Relaxed structures: amorphous SiO2/HfO2 with an oxide layer of 50% Gd and 50% Mg

Each slab has the added oxide between SiO2 below and HfO2 above. Learned potentials melted, quenched and relaxed it. DFT then relaxed only its middle, for up to 12 steps.

A slab (Gd4Hf24Mg4O106Si24), relaxed in r2SCAN:
162
Lattice="10.5 0 0 0 10.5 0 0 0 29" pbc="T T F"
O 7.371 4.934 5.448
O 4.651 5.591 5.42
O 6.246 7.569 5.634
O 1.428 1.684 5.695
O 9.384 2.866 5.69
O 2.756 3.813 5.656
Si 6.162 5.963 5.937
O 9.777 0.232 5.959
O 4.251 1.66 6.122
Si 3.29 5.213 6.238
Si 10.389 1.69 6.263
Si 2.782 2.344 6.344
O 6.855 2.518 6.299
Si 8.045 3.649 6.276
O 2.093 6.323 6.251
O 6.211 10.37 6.26
O 8.3 8.687 6.408
O 0.492 8.458 6.598
Si 6.706 8.83 6.58
Si 5.757 1.38 6.735
Si 9.676 9.382 6.843
Si 1.117 7.121 7.289
O 6.214 5.723 7.542
O 8.59 4.231 7.716
O 3.717 4.89 7.769
O 10.267 6.33 7.775
O 10.495 1.789 7.895
O 2.528 2.356 7.962
O 6.161 8.542 8.077
O 5.701 1.542 8.348
O 9.468 9.701 8.414
Si 9.78 4.975 8.541
O 0.676 4.146 8.58
Si 5.046 5.304 8.574
O 2.06 7.514 8.56
Si 1.121 2.605 8.736
O 5.701 4.086 9.394
O 4.752 6.639 9.458
Si 5.883 7.848 9.49
Si 5.47 2.484 9.683
Si 9.812 9.44 9.964
O 9.308 5.032 10.135
O 7.197 7.185 10.071
Si 1.514 7.311 10.111
O 0.038 7.995 10.138
O 1.364 2.15 10.234
O 4.082 2.366 10.414
O 1.249 5.771 10.537
O 5.279 8.991 10.465
O 3.011 10.282 10.492
O 0.405 10.409 10.636
O 6.694 2.084 10.748
Si 1.742 0.732 10.911
O 8.498 9.646 10.869
Si 10.428 5.287 11.33
O 2.408 7.743 11.398
Si 4.295 9.822 11.383
Gd 7.516 6.292 11.915
O 5 0.577 12.109
Si 6.305 1.571 12.239
Mg 3.63 2.297 12.247
O 0.298 4.056 12.292
O 9.678 6.383 12.275
O 2.038 1.062 12.461
Si 8.223 9.691 12.479
O 7.507 0.639 12.847
O 7.258 8.422 12.813
O 4 8.991 12.785
O 2.852 3.899 13.047
Si 2.878 7.8 12.968
O 5.6 2.747 13.124
O 9.624 9.491 13.29
Si 1.322 4.178 13.597
O 6.241 5.891 13.624
Mg 10.299 7.562 13.639
O 3.687 6.669 13.765
O 1.647 8.337 13.909
Gd 0.957 0.074 14.122
Gd 4.625 4.535 14.151
O 1.142 5.587 14.357
Gd 5.68 7.93 14.404
O 0.971 2.857 14.514
O 2.993 0.724 15.451
O 10.09 7.487 15.546
Mg 1.539 7.111 15.736
O 7.372 7.731 15.738
O 0.316 0.8 16.022
O 3.418 3.919 16.003
O 4.405 8.714 16.028
Hf 1.992 2.304 16.106
Si 8.779 7.683 16.43
Hf 3.591 10.042 17.107
O 1.67 8.906 17.272
O 8.977 8.982 17.43
O 1.793 6.196 17.572
O 8.803 6.474 17.631
O 1.508 3.605 17.662
O 5.46 3.635 17.683
O 5.296 6.148 17.743
O 5.249 0.616 17.753
O 1.998 1.032 17.824
O 8.784 3.917 17.769
Hf 3.658 4.821 17.842
Hf 0.074 10.408 17.835
O 8.796 0.979 17.864
Mg 7.14 10.368 18.103
Hf 6.998 4.843 18.211
Hf 0.014 4.897 18.203
O 3.702 8.726 18.869
Hf 1.875 7.7 19.036
O 6.955 8.651 19.071
Hf 5.268 2.109 19.2
Hf 8.768 2.355 19.28
O 3.544 3.512 19.286
Hf 5.266 7.522 19.253
Hf 8.829 7.769 19.301
O 0.105 8.789 19.343
Hf 1.85 2.317 19.362
O 0.119 1.012 19.65
O 7.032 3.475 19.593
O 0.018 3.55 19.63
O 3.492 6.273 19.645
O 7.02 1.012 19.747
O 7.096 6.209 19.715
O 0.011 6.279 19.655
O 3.551 1.093 19.82
O 1.797 2.165 21.362
O 5.292 2.163 21.356
O 8.8 2.167 21.354
O 1.798 7.414 21.358
O 5.295 7.415 21.358
O 8.798 7.417 21.356
O 5.293 4.893 21.547
O 8.794 4.895 21.549
O 1.798 10.14 21.55
O 8.797 10.146 21.55
O 1.796 4.892 21.552
O 5.294 10.143 21.554
Hf 0.048 0.763 21.843
Hf 3.545 0.761 21.847
Hf 7.045 0.76 21.841
Hf 0.044 6.011 21.841
Hf 3.544 6.012 21.843
Hf 7.044 6.012 21.841
Hf 1.795 3.427 22.944
Hf 5.293 3.426 22.937
Hf 8.795 3.425 22.936
Hf 1.795 8.676 22.941
Hf 5.295 8.675 22.942
Hf 8.796 8.678 22.938
O 0.045 2.137 23.313
O 3.546 2.138 23.316
O 7.046 2.136 23.307
O 0.046 7.388 23.31
O 3.545 7.387 23.313
O 7.047 7.387 23.31
O 0.043 4.578 23.367
O 3.545 4.579 23.369
O 7.042 4.576 23.363
O 0.046 9.83 23.368
O 3.544 9.828 23.374
O 7.045 9.828 23.367

A slab (Gd4Hf24Mg4O106Si24), relaxed in r2SCAN:
162
Lattice="10.5 0 0 0 10.5 0 0 0 29" pbc="T T F"
O 0.847 8.879 5.235
O 0.932 1.259 5.451
O 0.265 6.257 5.562
O 2.784 7.264 5.577
Si 1.23 7.497 6.005
Si 0.783 10.255 6.086
O 1.045 3.868 6.156
O 8.918 4.305 6.224
O 5.348 8.243 6.187
O 4.71 5.647 6.315
Si 4.135 7.156 6.434
Si 10.377 4.962 6.469
Si 1.398 2.364 6.58
O 9.794 10.191 6.682
O 8.168 1.87 6.806
O 2.973 2.084 6.881
O 4.761 0.127 6.971
O 6.418 3.913 7.002
O 2.071 10.156 7.104
Si 7.937 3.423 7.179
O 7.31 9.97 7.187
Si 5.804 9.42 7.255
Si 8.584 0.428 7.429
Si 3.33 0.616 7.511
Si 5.347 4.935 7.631
O 1.03 7.616 7.635
O 0.608 2.029 7.961
O 10.328 5.417 8.031
O 3.703 7.353 7.993
O 4.253 4.157 8.54
O 5.888 6.121 8.653
O 8.192 3.64 8.752
Si 0.256 6.779 8.8
O 5.713 8.797 8.759
O 9.165 0.664 8.951
Si 4.938 7.411 9.05
O 3.46 0.611 9.118
Si 10.497 1.486 9.36
O 9.643 7.701 9.614
O 1.291 6.324 9.938
Si 4.048 3.646 10.022
O 1.113 0.676 10.214
O 5.304 2.604 10.218
O 2.652 2.858 10.172
O 10.11 2.741 10.302
Si 8.679 3.457 10.261
Si 2.623 1.238 10.352
O 4.56 7.307 10.619
O 8.693 4.917 10.876
O 4.043 4.846 11.104
O 7.714 2.481 11.188
Si 9.436 8.251 11.159
Si 6.2 2.092 11.448
O 8.764 9.664 11.358
Si 4.86 6.126 11.733
O 3.29 0.998 11.805
O 6.378 5.733 11.915
Gd 1.942 6.523 11.927
O 0.4 8.237 11.999
O 5.817 0.587 12.064
Si 7.99 5.672 12.117
O 8.589 7.152 12.059
O 5.404 2.749 12.777
Si 4.483 1.283 12.86
O 4.036 6.565 13.025
Mg 8.586 10.371 13.092
O 8.247 4.776 13.419
O 1.623 5.03 13.394
Si 0.635 8.788 13.622
O 1.504 10.096 13.599
O 8.258 1.369 14.244
O 9.638 9.123 14.214
O 3.838 1.251 14.308
O 0.235 2.443 14.27
O 1.386 7.498 14.268
Mg 1.74 1.218 14.469
Gd 10.315 4.738 14.596
Gd 6.873 3.406 14.676
Gd 2.966 5.843 14.977
O 4.352 4.048 15.12
Si 9.481 1.938 15.184
O 9.114 6.526 15.544
O 8.837 3.333 15.76
O 6.648 5.177 15.998
Mg 9.169 8.562 15.993
O 5.926 1.672 16.112
Hf 4.083 2.456 16.083
O 1.462 4.701 16.148
O 10.065 0.955 16.34
Si 7.724 6.342 16.318
O 2.241 1.74 16.392
O 7.232 7.926 16.499
O 2.555 6.667 17.71
O 10.019 9.193 17.725
Hf 1.004 1.102 17.801
O 4.834 3.064 17.938
O 7.986 5.861 17.864
O 2.079 9.84 17.918
O 4.909 9.953 17.896
Hf 6.121 1.242 18.098
Hf 1.203 4.859 18.087
O 5.375 6.501 18.097
O 10.491 6.45 18.093
O 0.249 3.031 18.152
Hf 6.248 8.418 18.291
O 7.505 2.686 18.435
Hf 6.398 4.602 18.427
Hf 1.244 8.091 18.372
O 7.443 10.264 18.408
O 2.516 1.353 19.292
O 2.717 4.679 19.326
Hf 3.833 6.442 19.429
Hf 9.071 9.692 19.422
Hf 9.204 3.057 19.494
Hf 9.051 6.346 19.534
O 7.843 8.015 19.498
Hf 3.571 10.095 19.457
O 9.985 1.064 19.68
Mg 3.709 2.951 19.652
O 2.629 8.187 19.802
O 5.121 1.13 19.9
O 7.871 4.664 19.878
O 10.398 4.722 19.958
O 5.176 4.781 19.977
O 10.397 8.158 20.008
O 5.113 8.259 19.953
O 3.944 2.942 21.591
O 9.191 2.94 21.587
O 3.939 6.433 21.593
O 9.189 6.433 21.595
O 3.943 9.932 21.594
O 9.191 9.93 21.593
O 1.217 2.936 21.788
O 6.468 2.935 21.783
O 1.215 6.435 21.796
O 6.466 6.434 21.79
O 1.217 9.932 21.791
O 6.467 9.933 21.788
Hf 0.105 1.185 22.074
Hf 5.355 1.185 22.077
Hf 0.102 4.684 22.08
Hf 5.351 4.684 22.076
Hf 0.102 8.184 22.083
Hf 5.352 8.182 22.077
Hf 2.689 2.935 23.175
Hf 7.939 2.935 23.172
Hf 2.688 6.433 23.18
Hf 7.937 6.433 23.178
Hf 2.688 9.933 23.178
Hf 7.937 9.933 23.176
O 3.982 1.186 23.547
O 9.231 1.187 23.541
O 3.98 4.684 23.549
O 3.979 8.183 23.548
O 1.542 1.185 23.601
O 6.792 1.186 23.601
O 1.539 4.683 23.607
O 6.79 4.683 23.601
O 9.231 4.683 23.552
O 1.539 8.186 23.611
O 6.789 8.185 23.604
O 9.229 8.184 23.553
